Relaxed structures from a DFT study of O on N's site in a stack of amorphous Ta2O5 between TiN(001) electrodes

They can include metastable forms and reference structures, such as a clean host or a free molecule. Learned potentials proposed many of the starting structures, and made any amorphous part.

A periodic cell (N64O101Ta40Ti65), relaxed in r2SCAN:
270
Lattice="10.79 0 0 0 10.79 0 -0.1678 -0.109 26.7477" pbc="T T T"
Ti 10.087 0.845 0.03
N 1.396 1.328 0.008
N 3.053 3.795 0.019
Ti 5.112 4.238 0.029
N 0.566 5.463 0.034
Ti 2.691 5.817 0.014
Ti 8.454 9.259 0.028
Ti 5.954 0.035 0.072
N 8.028 0.472 0.059
Ti 7.631 2.552 0.067
N 7.19 4.641 0.063
N 4.701 6.279 0.07
Ti 6.685 6.64 0.057
Ti 0.132 7.534 0.053
Ti 4.251 8.391 0.085
Ti 1.775 10.106 0.077
N 3.862 10.454 0.115
Ti 9.683 2.999 2.018
Ti 8.86 7.096 2.016
Ti 6.334 8.793 2.034
N 5.949 0.067 2.149
N 10.097 0.902 2.108
Ti 1.391 1.324 2.143
N 3.455 1.733 2.101
Ti 5.537 2.125 2.131
N 7.606 2.552 2.128
N 0.973 3.395 2.085
Ti 3.035 3.798 2.139
N 5.12 4.212 2.11
Ti 7.2 4.621 2.135
N 9.27 5.048 2.106
Ti 0.555 5.465 2.104
N 2.626 5.868 2.105
Ti 4.692 6.276 2.143
N 6.771 6.707 2.087
N 0.141 7.539 2.113
Ti 2.214 7.949 2.093
N 8.433 9.189 2.075
Ti 10.504 9.614 2.112
N 1.789 10.035 2.125
Ti 8.026 0.485 2.152
N 4.277 8.368 2.153
Ti 3.859 10.463 2.157
N 8.024 0.476 4.24
Ti 10.098 0.894 4.241
N 1.373 1.313 4.222
N 5.532 2.136 4.24
Ti 7.63 2.552 4.22
N 9.681 2.976 4.191
Ti 0.941 3.387 4.234
N 3.033 3.802 4.218
Ti 5.116 4.23 4.239
N 7.196 4.634 4.215
Ti 2.621 5.876 4.233
N 4.697 6.298 4.23
Ti 6.774 6.728 4.213
N 8.852 7.121 4.19
Ti 0.117 7.543 4.185
N 2.202 7.951 4.223
N 6.365 8.778 4.215
Ti 8.434 9.191 4.2
Ti 1.782 10.02 4.209
Ti 5.953 0.042 4.273
Ti 3.446 1.733 4.259
Ti 9.265 5.047 4.264
N 0.544 5.47 4.251
Ti 4.298 8.363 4.253
N 10.504 9.604 4.262
N 3.866 10.44 4.273
Ti 8.014 0.469 6.335
Ti 1.374 1.299 6.296
Ti 5.541 2.131 6.281
Ti 9.67 2.983 6.332
N 0.948 3.391 6.349
Ti 3.014 3.798 6.308
N 5.106 4.222 6.322
Ti 7.193 4.633 6.295
N 9.255 5.053 6.342
Ti 4.689 6.316 6.323
N 6.772 6.711 6.348
Ti 8.845 7.123 6.34
N 0.128 7.534 6.341
Ti 2.195 7.949 6.34
N 1.79 10.022 6.327
N 5.95 0.059 6.384
N 10.093 0.892 6.364
N 3.449 1.736 6.361
N 7.607 2.55 6.366
Ti 0.534 5.489 6.402
N 2.619 5.881 6.35
N 4.285 8.365 6.386
Ti 6.38 8.784 6.355
N 8.435 9.188 6.372
Ti 10.507 9.578 6.43
Ti 3.874 10.441 6.391
Ti 5.109 4.375 8.328
N 7.173 4.612 8.347
N 1.365 1.322 8.416
Ti 3.256 1.834 8.397
Ti 0.905 3.342 8.43
N 3.013 3.814 8.385
Ti 9.185 5.05 8.398
Ti 2.638 5.857 8.413
N 8.84 7.111 8.435
N 2.213 7.937 8.419
Ti 1.772 9.99 8.422
Ti 6.095 10.714 8.433
N 8.023 0.494 8.457
Ti 10.092 0.946 8.452
O 5.515 2.178 8.483
Ti 7.765 2.595 8.462
N 9.673 2.976 8.469
N 4.684 6.292 8.472
Ti 6.765 6.727 8.485
Ti 0.144 7.516 8.481
Ti 4.291 8.266 8.487
N 6.373 8.762 8.502
Ti 8.411 9.137 8.524
N 10.484 9.613 8.48
N 3.881 10.47 8.501
N 0.535 5.435 8.564
O 4.903 4.055 10.345
O 5.786 0.303 10.43
O 3.578 1.705 10.408
O 7.4 2.752 10.444
O 6.719 6.272 10.457
Ta 10.66 9.474 10.539
O 1.797 9.995 10.514
Ta 3.659 10.53 10.491
Ta 5.642 2.223 10.632
O 9.282 5.092 10.562
O 0.224 7.494 10.601
O 10.393 0.795 10.666
O 0.835 3.437 10.656
Ta 0.499 5.553 10.662
O 2.524 5.66 10.733
O 4.282 8.685 10.707
O 8.658 9.229 10.723
Ta 4.104 5.125 11.696
Ta 7.779 5.482 11.691
Ta 0.412 2.03 11.891
O 4.584 6.754 12.388
O 5.398 2.064 12.475
O 6.132 4.636 12.545
O 8.259 7.097 12.457
O 4.306 10.596 12.522
O 0.159 5.319 12.601
O 10.355 9.395 12.583
O 1.492 0.7 12.659
Ta 8.382 8.989 12.71
Ta 4.319 8.604 12.762
O 6.363 9.255 12.814
O 9.748 2.521 12.976
O 2.449 8.823 12.98
O 8.03 0.203 13.144
O 3.444 4.128 13.058
Ta 6.054 0.475 13.318
O 1.26 3.188 13.583
O 8.398 4.598 13.602
Ta 1.136 9.958 13.886
Ta 10.416 4.28 14.078
O 7.093 2.214 14.248
Ta 6.602 4.194 14.421
O 10.387 0.282 14.581
O 4.483 8.21 14.62
O 8.724 8.617 14.555
Ta 8.832 1.27 14.73
Ta 2.718 3.829 14.891
O 6.092 6.01 14.852
O 0.546 8.448 14.942
O 5.484 0.081 15.001
O 10.018 5.977 15.059
O 4.916 3.616 15.256
O 3.351 5.63 15.329
O 2.155 10.553 15.341
O 9.511 2.947 15.527
O 0.963 4.263 15.673
Ta 9.882 7.638 15.768
O 2.891 2.214 15.852
Ta 4.683 6.846 15.91
O 7.886 0.301 15.989
O 7.177 4.171 16.405
O 8.133 7.376 16.82
Ta 6.09 10.609 16.872
Ta 2.185 0.806 16.963
O 0.525 1.614 16.955
O 5.462 8.751 16.99
O 5.802 1.723 17.217
Ta 10.391 3.372 17.336
Ta 5.534 3.532 17.334
O 3.348 7.369 17.281
O 5.68 5.869 17.413
O 4.113 -0.072 17.504
O 9.291 4.966 17.529
O -0.032 7.787 17.537
Ta 7.632 5.878 17.697
O 3.699 3.863 17.767
O 1.891 9.766 17.892
Ta 3.688 8.901 18.24
O 1.024 4.077 18.293
O 7.247 10.461 18.382
O 10.085 10.246 18.453
O 9.531 2.645 18.8
O 2.346 1.583 18.858
O 6.106 3.708 19.111
Ta 0.471 8.801 19.051
Ta 2.592 3.76 19.304
O 7.815 6.419 19.504
O 2.44 8.193 19.73
O 4.979 8.911 19.662
Ta 8.618 10.349 19.69
O 2.777 5.431 19.991
O 9.449 8.58 20.019
O 0.38 7.079 20.266
O 6.043 1.058 20.392
O 1.056 10.381 20.361
O 3.853 2.818 20.505
O 9.751 4.834 20.523
Ta 2.145 0.98 20.73
O 9.246 0.978 20.74
Ta 9.307 6.64 20.705
Ta 9.431 2.923 20.784
O 1.233 2.966 20.803
O 7.381 9.581 20.945
Ta 5.735 2.884 20.966
Ta 5.549 10.079 21.018
O 3.678 0.044 21.12
O 7.684 3.171 21.126
Ta 2.184 6.855 21.253
O 5.605 4.523 22.081
O 3.826 6.51 22.133
O 1.126 5.43 22.224
O 8.885 6.822 22.48
O 1.51 1.332 22.616
O 9.998 3.003 22.636
O 5.512 1.971 22.685
O 1.844 8.068 22.677
O 5.458 9.227 22.675
O 10.352 9.82 22.722
Ta 1.358 3.652 22.794
O 3.122 3.906 23.034
Ta 4.641 5.348 23.447
Ta 0.469 0.111 23.712
O 5.866 6.672 24.213
Ta 5.385 1.904 24.548
Ta 9.017 6.938 24.486
O 7.876 8.536 24.471
Ta 5.895 8.759 24.503
Ta 9.333 3.013 24.628
O 0.676 3.41 24.604
O 9.008 4.987 24.575
O 2.831 6.023 24.644
Ta 2.11 7.794 24.579
O 9.923 1.041 24.689
O 7.49 2.463 24.686
O 0.05 7.377 24.66
O 3.958 8.442 24.747
O 5.849 -0.039 24.761
O 3.572 1.584 24.779
O 5.101 3.936 24.753
O 1.604 9.801 24.76
N 8.672 7.021 26.601
N 6.16 8.644 26.638
Ti 3.244 1.6 26.68
N 5.389 2.016 26.738
N 9.527 2.876 26.667
Ti 0.882 3.325 26.707
Ti 9.086 4.95 26.722
N 2.033 7.842 26.702
N 10.322 9.512 26.741
